Relaxed structures: P-31m BaSb2O6(10-12) on C2/c Y2MoO6(100)

1 cell of BaSb2O6(10-12) on 1 of Y2MoO6(100), with [1-210] along [001]; the film is strained by +1.1% and +0.4% in the plane and −0.6% along its normal. The learned potential PET-MAD placed the film on the substrate, for up to three pairs of terminations. DFT then relaxed up to 6 Å on each side of the interface, with the rest of the substrate held and the rest of the film rigid, and the same atoms of each slab alone.

The interface (8 Ba, 12 Mo, 120 O, 16 Sb and 24 Y atoms), relaxed in r2SCAN+rVV10:
180
Lattice="5.3349 0 0 0 10.9804 0 0 0 56" pbc="T T F"
O 3.603 5.005 6.671
O 0.936 5.978 6.673
O 0.017 2.882 6.769
O 2.686 8.1 6.769
Mo 4.388 4.005 7.784
Mo 1.724 6.979 7.784
Y 1.41 1.5 7.961
Y 4.078 9.481 7.961
O 3.019 3.053 8.579
O 0.352 7.928 8.579
O 2.925 0.168 8.788
O 0.258 10.813 8.782
O 5.158 5.09 9.05
O 2.49 5.893 9.052
O 0.397 2.539 9.408
O 3.063 8.442 9.407
Y 1.598 4.097 10.316
Y 4.266 6.885 10.315
Y 4.227 1.208 10.36
Y 1.561 9.774 10.357
O 2.837 2.594 11.461
O 0.168 8.388 11.46
O 3.375 5.149 11.587
O 0.707 5.832 11.587
O 0.273 0.193 11.741
O 2.94 10.788 11.741
O 0.076 3.07 11.985
O 2.744 7.911 11.985
Mo 4.012 3.936 12.738
Mo 1.344 7.044 12.738
Y 1.73 1.275 12.962
Y 4.397 9.706 12.962
O 2.785 3.242 13.899
O 0.117 7.738 13.899
O 4.827 4.932 13.997
O 2.159 6.049 13.997
O 3.52 0.559 14.446
O 0.852 10.422 14.446
O 0.227 2.248 14.544
O 2.895 8.732 14.544
Y 1.282 4.216 15.481
Y 3.95 6.765 15.481
Mo 4.335 1.554 15.705
Mo 1.667 9.427 15.705
O 2.936 2.421 16.458
O 0.268 8.56 16.458
O 2.734 5.289 16.674
O 0.066 5.691 16.674
O 4.976 0.342 16.855
O 2.309 10.639 16.855
O 0.18 2.897 16.963
O 2.848 8.083 16.963
Y 1.448 1.484 18.093
Y 4.116 4.308 18.093
Y 1.448 6.672 18.093
Y 4.116 9.496 18.093
O 2.717 2.897 19.223
O 0.049 8.083 19.223
O 3.255 0.342 19.331
O 0.588 10.639 19.331
O 0.163 5.289 19.512
O 2.831 5.691 19.512
O 5.296 2.421 19.729
O 2.629 8.56 19.729
Mo 3.897 1.554 20.482
Mo 1.23 9.427 20.482
Y 1.615 4.216 20.706
Y 4.282 6.765 20.706
O 2.67 2.248 21.642
O 0.002 8.732 21.642
O 4.712 0.559 21.741
O 2.045 10.422 21.741
O 3.405 4.932 22.19
O 0.738 6.049 22.19
O 0.113 3.242 22.288
O 2.78 7.738 22.288
Y 1.167 1.275 23.225
Y 3.835 9.706 23.225
Mo 4.22 3.936 23.449
Mo 1.553 7.044 23.449
O 2.812 3.086 24.193
O 0.135 7.899 24.176
O 2.628 0.223 24.482
O 5.294 10.772 24.454
O 4.894 5.145 24.561
O 2.216 5.832 24.568
O 0.043 2.582 24.73
O 2.7 8.412 24.687
Y 1.341 3.997 25.839
Y 4.024 6.946 25.756
Y 4.017 1.21 25.913
Y 1.37 9.858 25.877
O 2.519 2.548 26.935
O 0.496 5.857 26.933
O 5.275 8.368 26.926
O 3.143 5.132 26.954
O 0.065 0.188 27.355
O 2.629 7.99 27.352
O 2.707 10.85 27.462
O 5.141 2.977 27.693
Mo 1.234 7.085 28.021
Mo 3.759 4.043 28.274
Y 1.497 1.388 28.494
Y 4.19 9.635 28.47
O 4.583 5.126 29.338
O 1.966 6.163 29.278
O 0.375 8.158 29.313
O 2.54 3.351 29.365
O 3.079 8.904 30.312
O 0.462 10.559 30.311
Sb 1.319 8.806 30.934
O 2.497 1.274 31.043
Ba 0.994 4.817 31.312
O 5.196 2.239 31.477
O 0.616 7.407 31.935
Sb 0.894 0.633 32.025
Sb 3.574 1.958 32.633
O 3.148 3.887 32.569
O 1.572 9.861 32.589
O 4.535 0.245 32.978
O 1.878 1.447 33.531
Ba 3.908 8.565 33.543
O 0.031 5.25 33.649
O 2.717 6.169 34.19
O 4.298 2.567 34.427
Sb 3.727 4.46 34.43
O 0.431 7.657 35.131
Sb 1.069 5.768 35.252
O 2.091 4.066 35.502
Ba 1.067 1.586 36.049
O 2.705 9.193 36.033
O 4.765 4.958 36.064
O 0.046 10.097 36.599
Sb 1.066 8.389 36.857
O 1.679 6.484 37.001
O 3.122 0.632 37.525
Sb 3.736 9.706 37.667
O 4.757 7.999 37.928
O 0.037 2.158 38.46
Ba 3.735 5.531 38.476
O 2.097 8.904 38.492
O 2.713 3.062 39.026
Sb 3.733 1.355 39.284
O 4.347 10.43 39.428
O 0.455 4.577 39.952
Sb 1.069 2.672 40.094
O 2.09 0.964 40.355
O 4.765 1.869 40.919
O 2.705 6.104 40.888
Ba 1.067 9.477 40.903
O 0.046 7.008 41.453
Sb 1.066 5.3 41.711
O 1.679 3.395 41.855
O 3.122 8.523 42.379
Sb 3.736 6.617 42.522
O 4.757 4.91 42.782
Ba 3.735 2.442 43.33
O 2.097 5.814 43.346
O 0.037 10.05 43.315
O 2.713 10.954 43.881
Sb 3.73 9.251 44.124
O 4.347 7.354 44.267
O 0.451 1.457 44.895
Sb 1.075 10.563 44.968
O 2.108 8.857 45.243
Ba 0.964 6.293 45.703
O 2.714 2.873 45.803
O 4.748 9.777 45.759
O 0.031 3.84 46.374
Sb 1.072 2.149 46.698
O 1.673 0.206 46.791
O 3.067 5.372 46.998
Sb 3.721 3.46 47.448
O 4.737 1.741 47.729
O 5.145 7.439 47.767
Ba 3.713 9.921 48.034
O 2.102 2.731 48.292
Sb 3.827 6.343 48.514
O 4.346 4.552 49.071
O 2.738 7.633 49.281

The strained slab of P-31m BaSb2O6(10-12) alone (8 Ba, 48 O and 16 Sb atoms), relaxed in r2SCAN+rVV10:
72
Lattice="5.3349 0 0 0 10.9804 0 0 0 33.6" pbc="T T F"
O 2.064 7.458 7.216
O 0.475 10.525 7.433
Sb 0.969 8.729 7.988
O 2.706 1.354 8.216
Ba 1.116 5.136 8.457
O 4.994 7.632 8.738
O 0.07 2.328 8.771
Sb 1.093 0.62 9.061
O 1.74 9.691 9.504
O 3.142 3.864 9.705
Sb 3.741 1.924 9.805
O 4.78 0.241 10.13
O 2.099 1.203 10.699
O 0.052 5.286 10.738
Ba 3.84 8.757 10.797
O 2.688 6.191 11.238
Sb 3.731 4.495 11.522
O 4.353 2.624 11.601
O 0.464 7.7 12.224
Sb 1.073 5.803 12.368
O 2.107 4.115 12.623
O 2.704 9.241 13.143
Ba 1.066 1.633 13.158
O 4.764 5.006 13.174
O 0.044 10.145 13.709
Sb 1.065 8.437 13.966
O 1.678 6.532 14.11
O 3.121 0.679 14.634
Sb 3.735 9.754 14.777
O 4.756 8.046 15.037
O 0.036 2.206 15.57
Ba 3.733 5.579 15.585
O 2.096 8.951 15.601
O 2.712 3.11 16.136
Sb 3.732 1.402 16.393
O 4.345 10.477 16.537
O 0.453 4.625 17.061
Sb 1.067 2.719 17.204
O 2.088 1.011 17.464
O 4.764 1.916 18.028
O 2.704 6.151 17.997
Ba 1.066 9.524 18.012
O 0.044 7.055 18.563
Sb 1.065 5.348 18.82
O 1.678 3.442 18.964
O 3.121 8.57 19.488
Sb 3.735 6.664 19.631
O 4.756 4.957 19.891
Ba 3.733 2.489 20.439
O 0.036 10.097 20.424
O 2.096 5.862 20.455
O 2.712 0.02 20.99
Sb 3.729 9.299 21.233
O 4.346 7.402 21.376
O 0.45 1.504 22.005
Sb 1.074 10.61 22.077
O 2.107 8.904 22.352
Ba 0.962 6.34 22.813
O 2.713 2.92 22.912
O 4.747 9.825 22.868
O 0.03 3.887 23.483
Sb 1.071 2.196 23.807
O 1.671 0.253 23.9
O 3.066 5.419 24.107
Sb 3.72 3.508 24.557
O 4.736 1.788 24.838
O 5.144 7.487 24.876
Ba 3.711 9.968 25.143
O 2.101 2.778 25.401
Sb 3.826 6.39 25.623
O 4.345 4.6 26.18
O 2.737 7.68 26.39
